Relaxed structures from a DFT study of a vacancy of O next to a vacancy of O in HfO2 (P21/c)

They can include metastable forms and reference structures, such as a clean host or a free molecule. Learned potentials proposed many of the starting structures, and made any amorphous part.

A periodic cell (Hf96O190, charge +4), relaxed in r2SCAN:
286
Lattice="11.9696 0 -10.4452 -14.469 -5.1817 -5.2226 -8.4842 10.3633 -10.4452" pbc="T T T"
O -6.555 6.489 -23.63
O -11.178 3.917 -23.388
O -4.29 7.004 -22.667
Hf -7.633 2.815 -22.421
Hf -2.52 8.007 -22.434
Hf -10.541 5.379 -21.967
Hf -5.431 5.426 -21.986
O -13.917 4.309 -21.706
O -8.808 4.317 -21.706
O -7.018 1.318 -20.991
O -7.011 6.539 -21.009
O -1.879 6.548 -21.011
O -11.601 3.821 -20.762
O -6.49 3.851 -20.793
O -1.42 9.061 -20.793
O -4.697 0.854 -20.069
O -9.801 6.022 -20.069
O 0.421 6.041 -20.066
O -4.692 6.058 -20.087
Hf -13.181 4.924 -19.801
Hf -8.072 4.965 -19.808
Hf -2.967 4.98 -19.828
Hf 2.16 10.136 -19.803
Hf -5.845 2.394 -19.38
Hf -5.863 7.55 -19.363
Hf -0.747 7.568 -19.377
Hf -10.934 2.342 -19.333
O -14.331 3.381 -19.09
O -9.233 3.43 -19.098
O -4.118 3.459 -19.113
O 0.979 8.632 -19.102
O -4.16 8.714 -19.14
O -7.404 1.265 -18.383
O -2.324 1.259 -18.39
O -12.535 6.369 -18.377
O -7.425 6.435 -18.391
O 2.802 6.434 -18.384
O -2.333 6.456 -18.412
O -6.894 -1.216 -18.155
O -17.151 3.916 -18.17
O -6.917 3.936 -18.173
O -1.823 3.937 -18.186
O -1.826 9.118 -18.184
O -12.054 3.81 -18.136
O -0.006 1.696 -17.487
O -5.095 1.777 -17.466
O -10.24 6.895 -17.452
O -5.108 6.923 -17.495
O -0.014 6.911 -17.472
O 5.125 6.884 -17.466
O -10.173 1.732 -17.441
Hf -3.393 -2.375 -17.201
Hf -8.458 2.827 -17.178
Hf -3.37 2.829 -17.199
Hf 1.687 2.787 -17.226
Hf -8.514 7.97 -17.187
Hf -3.4 8.016 -17.212
Hf 1.72 7.992 -17.205
Hf -13.666 2.817 -17.145
Hf -1.217 0.218 -16.786
Hf -16.532 5.39 -16.761
Hf -6.273 5.41 -16.757
Hf -1.235 5.424 -16.812
Hf 3.948 5.406 -16.762
Hf -6.225 0.29 -16.741
Hf -11.398 5.365 -16.743
Hf -11.288 0.296 -16.589
O -4.534 -0.831 -16.489
O -19.916 4.315 -16.473
O -14.8 4.305 -16.471
O -9.664 4.308 -16.476
O -4.529 4.341 -16.489
O 0.5 4.307 -16.536
O -4.578 9.496 -16.487
O -9.709 -0.995 -16.434
O -2.767 -3.842 -15.784
O -7.843 1.336 -15.764
O 2.358 1.298 -15.762
O -2.704 1.357 -15.763
O -12.978 6.503 -15.773
O -7.852 6.51 -15.778
O -2.772 6.538 -15.796
O 2.361 6.521 -15.773
O -12.941 1.357 -15.746
O -2.246 -1.324 -15.556
O -17.6 3.848 -15.558
O -7.34 3.853 -15.552
O -7.363 9.025 -15.561
O -2.26 9.033 -15.565
O -7.309 -1.291 -15.548
O -12.493 3.861 -15.531
O -2.208 3.854 -15.543
O 2.822 3.872 -15.511
O -0.456 -4.322 -14.857
O -5.512 0.895 -14.85
O -0.363 0.92 -14.861
O -10.663 6.028 -14.856
O -0.502 6.045 -14.883
O 4.688 6.021 -14.85
O -5.535 6.053 -14.864
O 4.698 0.819 -14.839
O -10.591 0.928 -14.821
O -15.792 6.043 -14.847
Hf 1.223 -0.316 -14.724
Hf 1.184 5.059 -14.722
Hf -3.811 -0.216 -14.571
Hf -19.181 4.972 -14.585
Hf -14.052 4.981 -14.56
Hf -8.928 4.966 -14.574
Hf -3.818 4.975 -14.582
Hf 6.419 4.988 -14.58
Hf -3.843 10.147 -14.598
Hf -8.877 -0.216 -14.525
Hf 3.616 2.377 -14.39
Hf -1.651 -2.831 -14.156
Hf -11.82 7.543 -14.15
Hf -6.686 -2.813 -14.12
Hf -16.961 2.392 -14.138
Hf -11.848 2.427 -14.093
Hf -6.707 2.394 -14.121
Hf -1.585 2.384 -14.144
Hf -6.722 7.555 -14.145
Hf -1.653 7.581 -14.14
O 0.075 -1.751 -13.897
O -4.982 -1.727 -13.869
O -20.347 3.453 -13.865
O -15.224 3.455 -13.872
O -4.973 3.466 -13.857
O -10.103 8.619 -13.881
O -5.001 8.643 -13.864
O -10.132 -1.659 -13.831
O 0.44 3.415 -13.766
O -10.112 3.473 -13.844
O 5.175 3.423 -13.707
O -3.2 -3.938 -13.163
O -13.418 1.27 -13.153
O -3.118 1.271 -13.184
O 7 1.293 -13.163
O -8.295 6.434 -13.165
O -3.186 6.433 -13.162
O -13.429 6.461 -13.159
O -8.275 1.255 -13.146
O 2.085 6.04 -13.126
O -12.908 -1.243 -12.986
O 2.325 -1.066 -13.008
O -18.041 3.957 -12.953
O -7.787 -1.257 -12.946
O -2.693 -1.259 -12.938
O -12.917 3.944 -12.938
O -7.791 3.92 -12.935
O -2.626 3.917 -12.944
O -7.801 9.105 -12.949
O 2.644 1.815 -12.742
O -0.859 6.872 -12.253
O -5.986 -3.452 -12.234
O -0.893 -3.454 -12.242
O -11.098 1.733 -12.228
O -5.959 1.725 -12.236
O -0.836 1.69 -12.241
O -16.236 1.758 -12.222
O 9.321 1.761 -12.239
O -11.105 6.916 -12.242
O -5.985 6.903 -12.244
Hf -9.37 -2.37 -11.967
Hf -4.255 -2.385 -11.951
Hf 0.802 -2.38 -12
Hf -14.506 2.819 -11.965
Hf -4.25 2.816 -11.96
Hf -9.37 7.98 -11.973
Hf -4.278 7.99 -11.961
Hf -9.373 2.816 -11.948
Hf 6.185 2.906 -11.918
Hf 0.771 2.766 -11.85
Hf -7.157 -4.974 -11.533
Hf -17.389 0.222 -11.535
Hf -12.277 0.22 -11.532
Hf -7.145 0.222 -11.511
Hf -2.072 0.182 -11.514
Hf 8.199 0.212 -11.536
Hf -12.272 5.411 -11.521
Hf -7.157 5.397 -11.526
Hf -2.066 5.405 -11.518
O 4.814 -0.708 -11.367
Hf 2.988 0.124 -11.427
O -10.566 -0.885 -11.25
O -5.426 -0.864 -11.254
O -15.666 -0.846 -11.275
O -15.662 4.371 -11.291
O -10.547 9.507 -11.272
O -0.33 -0.866 -11.243
O -10.552 4.325 -11.248
O -5.431 4.312 -11.246
O -0.34 4.305 -11.221
O -8.724 -3.851 -10.568
O -13.856 1.339 -10.555
O -3.618 1.331 -10.562
O 6.626 1.389 -10.57
O -8.736 6.512 -10.553
O -3.628 -3.864 -10.545
O -8.731 1.333 -10.545
O 1.428 1.292 -10.496
O -3.619 6.518 -10.549
O -13.36 -1.336 -10.354
O 1.998 -1.32 -10.355
O 2.029 3.855 -10.442
O -8.235 -1.341 -10.345
O -3.12 -1.348 -10.331
O -8.242 3.845 -10.316
O -3.125 3.848 -10.326
O -13.366 3.852 -10.342
O -8.245 9.024 -10.336
O 3.892 1.042 -9.797
O -6.423 -4.363 -9.622
O 8.908 0.844 -9.628
O -11.543 0.859 -9.639
O -6.423 0.857 -9.608
O -1.335 0.851 -9.609
O -6.422 6.045 -9.631
O -1.304 6.058 -9.618
Hf -14.934 -0.213 -9.375
Hf -9.818 -0.226 -9.372
Hf 5.546 -0.172 -9.374
Hf -9.817 4.969 -9.353
Hf -4.699 -0.229 -9.35
Hf 0.365 -0.223 -9.318
Hf -4.707 4.966 -9.348
Hf 0.402 4.991 -9.349
Hf -12.723 -2.811 -8.937
Hf -7.581 -2.826 -8.94
Hf -2.492 -2.838 -8.91
Hf -12.722 2.37 -8.946
Hf -7.605 2.372 -8.907
Hf -2.495 2.381 -8.91
Hf 2.637 2.403 -8.905
Hf -7.597 7.553 -8.926
O -5.858 -1.762 -8.661
O -16.093 -1.743 -8.668
O -10.995 -1.732 -8.653
O -10.984 3.431 -8.659
O -0.751 3.448 -8.657
O -0.774 -1.761 -8.646
O -5.891 3.463 -8.614
O -9.172 -3.939 -7.958
O 6.179 1.264 -7.962
O -9.179 1.237 -7.933
O -4.06 1.246 -7.943
O 1.06 1.264 -7.932
O -4.055 6.443 -7.94
O -8.667 -1.277 -7.752
O -3.565 -1.279 -7.724
O 1.535 -1.256 -7.735
O -13.796 -1.249 -7.733
O -8.692 3.917 -7.692
O -3.573 3.925 -7.712
O 3.401 1.684 -7.087
O -11.972 -3.482 -7.048
O -6.866 -3.467 -7.021
O -6.88 1.718 -6.987
O -1.755 1.74 -7.006
Hf -10.242 -2.432 -6.8
Hf -5.129 -2.407 -6.751
Hf -0.027 2.807 -6.752
Hf -5.135 2.79 -6.742
Hf -8.019 0.152 -6.353
Hf -13.156 -4.973 -6.315
Hf -2.911 0.197 -6.323
Hf 2.18 0.214 -6.317
O -11.463 -0.924 -6.054
O -6.291 -0.877 -6.05
O -1.184 -0.859 -6.049
O -6.364 4.237 -5.953
O -9.61 -3.865 -5.349
O -4.488 1.317 -5.334
O 0.614 1.334 -5.335
O -9.111 -1.37 -5.162
O -3.983 -1.353 -5.12
O -4.014 3.839 -5.1
O -2.191 0.834 -4.402
O 2.939 0.884 -4.442
Hf -5.517 -0.241 -4.145
Hf -0.448 -0.227 -4.137
Hf -8.449 -2.811 -3.725
Hf -3.325 2.355 -3.727
O -6.732 -1.735 -3.454
O 0.174 1.258 -2.724
O -4.424 -1.235 -2.513

A periodic cell (Hf96O190, charge +2), relaxed in r2SCAN:
286
Lattice="11.9696 0 -10.4452 -14.469 -5.1817 -5.2226 -8.4842 10.3633 -10.4452" pbc="T T T"
O -6.544 6.434 -23.612
O -11.172 3.924 -23.396
O -4.236 6.911 -22.688
Hf -7.63 2.808 -22.409
Hf -2.511 7.99 -22.402
Hf -10.524 5.398 -21.984
Hf -5.415 5.396 -21.973
O -13.918 4.32 -21.707
O -8.804 4.317 -21.703
O -6.984 1.34 -20.999
O -6.987 6.521 -21.005
O -1.87 6.515 -20.995
O -11.606 3.848 -20.781
O -6.492 3.851 -20.776
O -1.379 9.028 -20.775
O -4.679 0.861 -20.07
O -4.674 6.047 -20.077
O 0.429 6.014 -20.054
O -9.79 6.051 -20.089
Hf -13.173 4.959 -19.805
Hf -8.069 4.967 -19.804
Hf -2.955 4.963 -19.8
Hf 2.161 10.144 -19.805
Hf -10.961 2.375 -19.366
Hf -5.855 2.382 -19.36
Hf -5.852 7.557 -19.372
Hf -0.736 7.55 -19.361
O -4.121 3.448 -19.09
O -14.353 3.455 -19.097
O -9.243 3.461 -19.088
O 0.994 8.625 -19.102
O -4.137 8.651 -19.083
O -2.312 1.239 -18.384
O -7.425 1.258 -18.386
O -12.56 6.444 -18.394
O -7.427 6.441 -18.393
O -2.315 6.433 -18.384
O 2.806 6.427 -18.387
O -6.927 -1.258 -18.161
O -17.163 3.944 -18.173
O -12.044 3.929 -18.169
O -6.93 3.928 -18.166
O -1.804 3.913 -18.169
O -1.819 9.103 -18.166
O -10.224 1.721 -17.469
O -5.117 1.732 -17.458
O -10.232 6.897 -17.475
O -5.119 6.915 -17.468
O -0.004 6.918 -17.459
O 5.116 6.911 -17.471
O -0.008 1.743 -17.441
Hf -3.415 -2.36 -17.172
Hf -13.611 2.801 -17.194
Hf -8.506 2.811 -17.189
Hf -3.394 2.81 -17.184
Hf 1.713 2.818 -17.177
Hf -8.506 7.977 -17.204
Hf -3.399 7.994 -17.189
Hf 1.726 7.986 -17.192
Hf -6.297 0.225 -16.751
Hf -1.175 0.21 -16.76
Hf -11.405 5.395 -16.754
Hf -6.289 5.401 -16.755
Hf -1.18 5.404 -16.756
Hf 3.945 5.401 -16.751
Hf -11.398 0.219 -16.747
Hf -16.497 5.383 -16.748
O -9.685 -0.877 -16.457
O -4.565 -0.852 -16.483
O -14.779 4.329 -16.489
O -9.686 4.312 -16.47
O -4.561 4.326 -16.482
O 0.561 4.333 -16.498
O -19.89 4.351 -16.495
O -4.588 9.5 -16.457
O -2.731 -3.843 -15.797
O -12.975 1.331 -15.773
O -7.864 1.339 -15.773
O -2.74 1.336 -15.778
O 2.364 1.349 -15.767
O -12.985 6.512 -15.783
O -7.869 6.515 -15.778
O -2.746 6.527 -15.78
O 2.369 6.519 -15.777
O -2.255 -1.328 -15.562
O -17.594 3.849 -15.554
O -7.368 3.852 -15.554
O -2.251 3.851 -15.559
O 2.861 3.856 -15.551
O -7.374 9.03 -15.561
O -2.271 9.044 -15.552
O -7.369 -1.33 -15.542
O -12.479 3.833 -15.549
O -0.4 -4.274 -14.911
O -0.431 0.846 -14.862
O -10.657 0.875 -14.853
O -5.551 0.865 -14.851
O 4.682 0.885 -14.854
O -15.763 6.039 -14.851
O -0.441 6.042 -14.853
O -5.547 6.057 -14.855
O 4.683 6.05 -14.858
O -10.676 6.034 -14.849
Hf -8.938 -0.212 -14.568
Hf -3.826 -0.206 -14.575
Hf 1.29 -0.207 -14.593
Hf -19.162 4.957 -14.567
Hf -14.043 4.955 -14.573
Hf -8.944 4.965 -14.579
Hf -3.824 4.972 -14.582
Hf 1.286 4.976 -14.578
Hf 6.404 4.971 -14.576
Hf -3.843 10.161 -14.581
Hf -1.605 -2.8 -14.152
Hf -6.719 -2.808 -14.14
Hf -16.945 2.375 -14.142
Hf -11.842 2.363 -14.133
Hf -6.72 2.381 -14.146
Hf -1.605 2.377 -14.149
Hf 3.494 2.404 -14.122
Hf -11.857 7.536 -14.141
Hf -6.728 7.555 -14.146
Hf -1.61 7.564 -14.149
O -4.997 -1.726 -13.871
O 0.125 -1.724 -13.889
O -15.217 3.446 -13.868
O 0.125 3.445 -13.883
O -20.345 3.466 -13.871
O -4.996 3.461 -13.872
O 5.226 3.466 -13.859
O -10.13 8.601 -13.866
O -5.026 8.678 -13.862
O -10.143 -1.681 -13.813
O -10.123 3.45 -13.848
O -3.175 -3.924 -13.18
O -13.404 1.248 -13.157
O -8.287 1.256 -13.155
O -3.18 1.26 -13.169
O 1.928 1.251 -13.17
O 7.046 1.251 -13.166
O -13.415 6.427 -13.162
O -8.297 6.438 -13.166
O 1.93 6.44 -13.164
O -3.188 6.454 -13.171
O 2.436 -1.254 -12.975
O -2.681 3.934 -12.952
O -12.923 -1.259 -12.933
O -7.812 -1.262 -12.92
O -2.683 -1.255 -12.949
O -18.026 3.923 -12.942
O -12.906 3.914 -12.932
O -7.803 3.93 -12.945
O 2.425 3.928 -12.939
O -7.815 9.107 -12.947
O -0.857 -3.464 -12.268
O 4.246 1.727 -12.25
O -5.985 -3.453 -12.239
O -16.208 1.73 -12.238
O -11.075 1.664 -12.2
O -5.975 1.733 -12.246
O -0.873 1.729 -12.249
O 9.351 1.733 -12.235
O -11.108 6.904 -12.23
O -5.985 6.924 -12.243
O -0.876 6.922 -12.243
Hf -9.382 -2.393 -11.963
Hf -4.253 -2.381 -11.975
Hf 0.859 -2.375 -11.981
Hf -14.485 2.805 -11.964
Hf -9.373 2.823 -11.979
Hf -4.252 2.816 -11.974
Hf 0.847 2.808 -11.967
Hf 5.967 2.81 -11.961
Hf -9.378 7.978 -11.962
Hf -4.259 7.995 -11.974
Hf -7.155 -4.975 -11.543
Hf -17.386 0.225 -11.535
Hf -12.295 0.183 -11.521
Hf -7.122 0.217 -11.542
Hf -2.045 0.217 -11.536
Hf 3.07 0.218 -11.539
Hf 8.183 0.213 -11.526
Hf -12.273 5.391 -11.522
Hf -7.151 5.403 -11.532
Hf -2.042 5.405 -11.538
O -15.655 -0.852 -11.264
O -5.428 -0.866 -11.26
O -0.323 -0.869 -11.266
O 4.792 -0.867 -11.257
O -15.654 4.321 -11.259
O -10.545 4.314 -11.254
O -5.43 4.327 -11.262
O -0.319 4.326 -11.265
O -10.54 9.503 -11.262
O -10.631 -1.007 -11.093
O -3.618 -3.85 -10.563
O -8.73 -3.845 -10.559
O -13.82 1.315 -10.551
O -3.622 1.335 -10.558
O 1.495 1.333 -10.56
O 6.616 1.337 -10.555
O -3.616 6.524 -10.559
O -8.729 1.339 -10.544
O -8.735 6.517 -10.548
O -13.368 -1.378 -10.327
O -8.226 -1.306 -10.288
O -3.129 -1.337 -10.333
O 1.994 -1.332 -10.347
O -13.351 3.83 -10.324
O -8.227 3.842 -10.332
O -3.121 3.849 -10.34
O 1.986 3.847 -10.328
O -8.213 9.045 -10.345
O 3.821 0.888 -9.655
O -6.43 -4.324 -9.629
O -6.415 0.878 -9.638
O -1.308 0.863 -9.638
O 8.924 0.861 -9.627
O -6.416 6.05 -9.634
O -1.309 6.042 -9.631
O -11.581 0.732 -9.529
Hf -14.941 -0.211 -9.356
Hf -4.699 -0.218 -9.355
Hf 0.413 -0.221 -9.369
Hf 5.529 -0.215 -9.36
Hf -9.753 -0.081 -9.435
Hf -9.805 4.956 -9.354
Hf -4.684 4.981 -9.365
Hf 0.415 4.966 -9.361
Hf -12.908 -2.893 -8.971
Hf -7.601 -2.837 -8.948
Hf -2.484 -2.813 -8.927
Hf -12.717 2.373 -8.902
Hf -7.55 2.401 -8.901
Hf -2.492 2.37 -8.935
Hf 2.632 2.37 -8.928
Hf -7.595 7.554 -8.918
O -16.081 -1.747 -8.65
O -10.95 3.384 -8.673
O -0.76 3.446 -8.655
O -5.925 -1.699 -8.633
O -0.766 -1.726 -8.649
O -5.851 3.467 -8.643
O -9.195 -3.898 -7.929
O -9.093 1.179 -7.916
O -4.061 1.257 -7.948
O 1.057 1.258 -7.947
O 6.171 1.256 -7.944
O -4.05 6.443 -7.945
O -13.765 -1.284 -7.738
O -3.585 -1.26 -7.725
O 1.548 -1.253 -7.731
O -8.674 3.911 -7.716
O -3.545 3.933 -7.724
O -11.946 -3.384 -7.153
O 3.389 1.686 -7.061
O -6.909 -3.414 -7.021
O -1.757 1.72 -7.026
O -6.834 1.758 -7.002
Hf -0.049 2.803 -6.772
Hf -5.146 -2.376 -6.748
Hf -5.105 2.826 -6.734
Hf -10.244 -2.45 -6.639
Hf -13.136 -4.973 -6.315
Hf -2.934 0.212 -6.317
Hf 2.189 0.216 -6.329
Hf -7.999 0.277 -6.247
O -11.413 -0.884 -6.091
O -6.332 -0.862 -6.037
O -1.222 -0.892 -6.036
O -6.295 4.327 -6.034
O -9.578 -3.862 -5.304
O -4.493 1.335 -5.333
O 0.571 1.298 -5.343
O -9.083 -1.344 -5.177
O -4.017 -1.341 -5.112
O -3.984 3.848 -5.105
O -2.197 0.845 -4.407
O 2.954 0.996 -4.449
Hf -0.505 -0.279 -4.15
Hf -5.554 -0.218 -4.124
Hf -8.44 -2.812 -3.681
Hf -3.356 2.371 -3.695
O -6.736 -1.719 -3.42
O 0.155 1.225 -2.74
O -4.428 -1.26 -2.497

A periodic cell (Hf96O190, charge +1, net moment 1 μB), relaxed in r2SCAN:
286
Lattice="11.9696 0 -10.4452 -14.469 -5.1817 -5.2226 -8.4842 10.3633 -10.4452" pbc="T T T"
O -6.549 6.437 -23.615
O -11.172 3.926 -23.393
O -4.241 6.911 -22.691
Hf -7.631 2.809 -22.413
Hf -2.516 7.989 -22.41
Hf -10.527 5.399 -21.982
Hf -5.416 5.398 -21.977
O -13.917 4.321 -21.706
O -8.805 4.319 -21.704
O -6.987 1.338 -21
O -6.989 6.52 -21.006
O -1.872 6.516 -20.999
O -11.607 3.848 -20.779
O -6.494 3.849 -20.777
O -1.381 9.028 -20.777
O -4.679 0.862 -20.073
O -9.791 6.048 -20.083
O -4.677 6.047 -20.078
O 0.43 6.023 -20.061
Hf -13.179 4.963 -19.803
Hf -8.068 4.966 -19.804
Hf -2.955 4.965 -19.802
Hf 2.161 10.145 -19.806
Hf -10.964 2.376 -19.366
Hf -5.854 2.378 -19.363
Hf -5.853 7.556 -19.371
Hf -0.737 7.553 -19.364
O -14.352 3.451 -19.095
O -9.243 3.458 -19.089
O -4.125 3.452 -19.091
O -4.134 8.644 -19.088
O 0.991 8.629 -19.099
O -2.315 1.249 -18.387
O -7.426 1.257 -18.387
O -12.551 6.442 -18.393
O -7.426 6.44 -18.393
O -2.314 6.435 -18.388
O 2.805 6.43 -18.389
O -6.931 -1.257 -18.16
O -17.16 3.936 -18.171
O -12.045 3.929 -18.166
O -6.931 3.928 -18.165
O -1.81 3.919 -18.169
O -1.818 9.104 -18.167
O -10.226 1.725 -17.466
O -5.117 1.73 -17.461
O -10.23 6.904 -17.469
O -5.117 6.911 -17.468
O -0.004 6.917 -17.461
O 5.114 6.912 -17.468
O -0.013 1.749 -17.446
Hf -3.403 -2.365 -17.183
Hf -13.615 2.805 -17.191
Hf -8.505 2.81 -17.188
Hf -3.394 2.81 -17.187
Hf 1.715 2.815 -17.182
Hf -8.505 7.984 -17.198
Hf -3.395 7.991 -17.19
Hf 1.726 7.989 -17.191
Hf -6.294 0.222 -16.75
Hf -1.177 0.216 -16.763
Hf -16.507 5.395 -16.751
Hf -11.404 5.398 -16.753
Hf -6.29 5.401 -16.754
Hf -1.178 5.402 -16.756
Hf 3.942 5.4 -16.753
Hf -11.4 0.218 -16.749
O -9.682 -0.87 -16.466
O -4.566 -0.858 -16.48
O -19.895 4.338 -16.491
O -14.783 4.326 -16.486
O -9.682 4.315 -16.472
O -4.564 4.323 -16.48
O 0.559 4.331 -16.495
O -4.577 9.497 -16.466
O -2.738 -3.843 -15.791
O -12.975 1.333 -15.774
O -7.864 1.338 -15.773
O -2.745 1.337 -15.778
O 2.362 1.345 -15.776
O -12.979 6.515 -15.78
O -7.865 6.517 -15.778
O -2.747 6.521 -15.78
O 2.367 6.519 -15.778
O -2.253 -1.33 -15.561
O -17.594 3.845 -15.556
O -7.368 3.85 -15.552
O -2.252 3.849 -15.558
O 2.86 3.852 -15.552
O -7.368 9.032 -15.558
O -2.261 9.035 -15.554
O -7.37 -1.332 -15.542
O -12.478 3.838 -15.55
O -0.418 -4.296 -14.885
O -0.435 0.849 -14.859
O -5.551 0.865 -14.851
O 4.669 0.865 -14.852
O -15.769 6.038 -14.85
O -0.44 6.041 -14.853
O 4.679 6.047 -14.855
O -5.548 6.052 -14.854
O -10.661 0.868 -14.85
O -10.67 6.038 -14.848
Hf -8.941 -0.215 -14.569
Hf -3.826 -0.211 -14.577
Hf 1.291 -0.211 -14.595
Hf -19.162 4.964 -14.578
Hf -14.047 4.959 -14.576
Hf -8.943 4.963 -14.576
Hf -3.825 4.968 -14.58
Hf 1.288 4.972 -14.578
Hf 6.402 4.968 -14.577
Hf -3.829 10.153 -14.58
Hf -1.608 -2.803 -14.15
Hf -6.722 -2.809 -14.139
Hf -16.948 2.374 -14.143
Hf -11.84 2.367 -14.134
Hf -6.723 2.377 -14.142
Hf -1.607 2.374 -14.148
Hf 3.499 2.388 -14.135
Hf -11.847 7.548 -14.141
Hf -6.726 7.557 -14.144
Hf -1.609 7.559 -14.146
O -5.001 -1.725 -13.867
O 0.122 -1.726 -13.887
O -15.22 3.447 -13.87
O -10.118 3.448 -13.853
O 0.121 3.447 -13.88
O -20.341 3.46 -13.873
O -4.999 3.457 -13.869
O 5.227 3.458 -13.865
O -10.12 8.621 -13.868
O -5.014 8.661 -13.865
O -10.13 -1.703 -13.835
O -3.179 -3.924 -13.175
O -13.407 1.25 -13.161
O -8.294 1.254 -13.155
O -3.182 1.258 -13.169
O 1.928 1.252 -13.173
O 7.043 1.254 -13.168
O -13.411 6.431 -13.165
O -8.296 6.439 -13.166
O -3.186 6.446 -13.17
O 1.93 6.439 -13.166
O 2.432 -1.255 -12.968
O -12.919 -1.259 -12.935
O -7.813 -1.261 -12.917
O -2.686 -1.255 -12.947
O -18.027 3.925 -12.944
O -12.91 3.919 -12.936
O -7.804 3.927 -12.942
O -2.685 3.929 -12.949
O 2.425 3.927 -12.941
O -7.808 9.112 -12.947
O -0.864 -3.457 -12.258
O -5.985 -3.454 -12.24
O -16.211 1.729 -12.24
O -11.089 1.69 -12.209
O -5.982 1.728 -12.242
O -0.873 1.729 -12.247
O 4.241 1.73 -12.247
O 9.354 1.729 -12.24
O -11.104 6.91 -12.233
O -5.986 6.918 -12.242
O -0.875 6.916 -12.241
Hf -9.382 -2.387 -11.958
Hf -4.258 -2.376 -11.971
Hf 0.857 -2.374 -11.979
Hf -14.488 2.807 -11.966
Hf -9.374 2.81 -11.966
Hf -4.258 2.811 -11.97
Hf 0.849 2.807 -11.969
Hf 5.965 2.809 -11.963
Hf -9.375 7.987 -11.965
Hf -4.259 7.993 -11.971
Hf -7.156 -4.971 -11.538
Hf -17.387 0.221 -11.533
Hf -12.29 0.195 -11.521
Hf -7.146 0.219 -11.527
Hf -2.046 0.217 -11.535
Hf 3.068 0.217 -11.54
Hf 8.181 0.215 -11.53
Hf -12.271 5.395 -11.527
Hf -7.155 5.401 -11.532
Hf -2.045 5.401 -11.535
O -15.656 -0.858 -11.26
O -5.437 -0.868 -11.253
O -0.322 -0.866 -11.265
O 4.792 -0.864 -11.261
O -15.658 4.321 -11.259
O -10.545 4.318 -11.257
O -5.432 4.323 -11.26
O -0.32 4.322 -11.263
O -10.545 9.503 -11.26
O -10.603 -0.953 -11.156
O -8.728 -3.848 -10.561
O -3.619 -3.848 -10.56
O -13.833 1.326 -10.554
O -3.62 1.334 -10.557
O 1.495 1.334 -10.561
O 6.612 1.337 -10.556
O -8.734 6.516 -10.552
O -3.618 6.519 -10.558
O -8.74 1.327 -10.537
O -13.357 -1.357 -10.325
O -8.239 -1.316 -10.28
O -3.127 -1.336 -10.333
O 1.992 -1.334 -10.343
O -13.352 3.838 -10.328
O -8.232 3.84 -10.331
O -3.123 3.847 -10.336
O 1.987 3.846 -10.329
O -8.225 9.037 -10.34
O -6.431 -4.325 -9.626
O -11.58 0.765 -9.551
O -6.414 0.875 -9.634
O -1.308 0.862 -9.635
O 3.814 0.876 -9.648
O 8.921 0.863 -9.629
O -6.42 6.045 -9.632
O -1.309 6.041 -9.63
Hf -14.933 -0.215 -9.355
Hf -9.796 -0.163 -9.374
Hf -4.698 -0.219 -9.354
Hf 0.415 -0.22 -9.365
Hf 5.529 -0.216 -9.36
Hf -9.807 4.958 -9.355
Hf -4.691 4.971 -9.36
Hf 0.415 4.964 -9.358
Hf -12.799 -2.849 -8.942
Hf -7.606 -2.821 -8.932
Hf -2.483 -2.811 -8.924
Hf -12.716 2.374 -8.91
Hf -7.573 2.382 -8.908
Hf -2.487 2.371 -8.927
Hf 2.632 2.37 -8.926
Hf -7.594 7.556 -8.921
O -10.959 3.403 -8.668
O -0.758 3.448 -8.65
O -16.093 -1.735 -8.647
O -5.908 -1.707 -8.633
O -0.761 -1.727 -8.648
O -5.863 3.458 -8.645
O -9.178 -3.909 -7.938
O -9.123 1.188 -7.926
O -4.057 1.256 -7.946
O 1.058 1.257 -7.948
O 6.172 1.255 -7.945
O -4.053 6.44 -7.945
O -13.778 -1.267 -7.73
O -3.573 -1.258 -7.724
O 1.551 -1.254 -7.727
O -8.676 3.913 -7.717
O -3.553 3.929 -7.722
O -11.956 -3.411 -7.091
O -6.886 -3.429 -7.016
O -6.849 1.745 -7.008
O -1.749 1.723 -7.022
O 3.383 1.7 -7.048
Hf -0.033 2.803 -6.757
Hf -10.235 -2.394 -6.708
Hf -5.142 -2.373 -6.746
Hf -5.122 2.816 -6.74
Hf -13.133 -4.959 -6.317
Hf -8.026 0.241 -6.283
Hf -2.926 0.215 -6.312
Hf 2.194 0.216 -6.32
O -11.409 -0.86 -6.088
O -6.322 -0.86 -6.039
O -1.206 -0.875 -6.035
O -6.301 4.325 -6.035
O -9.587 -3.855 -5.324
O -4.493 1.335 -5.333
O 0.606 1.318 -5.337
O -9.093 -1.34 -5.159
O -4.008 -1.337 -5.111
O -3.991 3.847 -5.106
O -2.187 0.856 -4.409
O 2.962 0.947 -4.434
Hf -5.567 -0.217 -4.131
Hf -0.478 -0.245 -4.143
Hf -8.455 -2.812 -3.696
Hf -3.356 2.372 -3.696
O -6.739 -1.728 -3.427
O 0.184 1.249 -2.736
O -4.432 -1.257 -2.498
